Relaxed structures from a DFT study of the aqueous equilibrium [InF5(H2O)]²⁻ + F⁻ ⇌ [InF6]³⁻ + H2O

They can include metastable forms and fragments. Learned potentials proposed many of the starting structures.

A dissolved species (6 F and 1 In atoms, charge -3, singlet), relaxed in B3LYP-D4 in a continuum of water:
7
pbc="F F F"
In 0 0 -0.001
F 1.343 0.311 1.614
F 0.377 1.971 -0.69
F -0.378 -1.971 0.691
F -1.599 0.724 1.19
F 1.601 -0.724 -1.191
F -1.344 -0.31 -1.614

A dissolved species with 12 outer waters (6 F, 24 H, 1 In and 12 O atoms, charge -3, singlet), relaxed in B3LYP-D4 in a continuum of water:
43
pbc="F F F"
In -1.16 0.073 0.092
F 0.34 0.215 1.553
F -0.241 1.644 -1.003
F -2.072 -1.483 1.206
F -2.32 1.49 1.161
F -0.026 -1.367 -0.981
F -2.677 -0.095 -1.349
O 1.33 -3.283 0.35
H 2.216 -2.868 0.461
H 0.812 -2.612 -0.15
O 3.778 -1.992 0.655
H 3.48 -1.047 0.715
H 4.317 -2.035 -0.149
O 2.343 1.481 -1.653
H 1.386 1.607 -1.45
H 2.373 0.584 -2.058
O 2.146 -1.173 -2.498
H 2.815 -1.672 -2.004
H 1.325 -1.263 -1.956
O -0.354 -3.099 2.571
H -1.002 -2.488 2.16
H 0.317 -3.216 1.86
O -3.282 3.691 -0.071
H -2.955 2.896 0.406
H -2.789 3.664 -0.922
O -2.732 -3.677 -0.18
H -2.493 -2.865 0.327
H -2.38 -4.404 0.353
O -1.749 3.347 -2.414
H -2.331 2.712 -2.891
H -1.134 2.757 -1.919
O 2.847 0.556 0.893
H 1.904 0.427 1.18
H 2.765 0.94 -0.016
O -3.366 1.317 -3.437
H -2.995 0.88 -4.218
H -3.105 0.742 -2.67
O -2.758 1.067 3.751
H -2.601 1.245 2.793
H -3.07 1.91 4.11
O 4.287 2.174 2.573
H 5.042 1.634 2.851
H 3.769 1.586 1.969
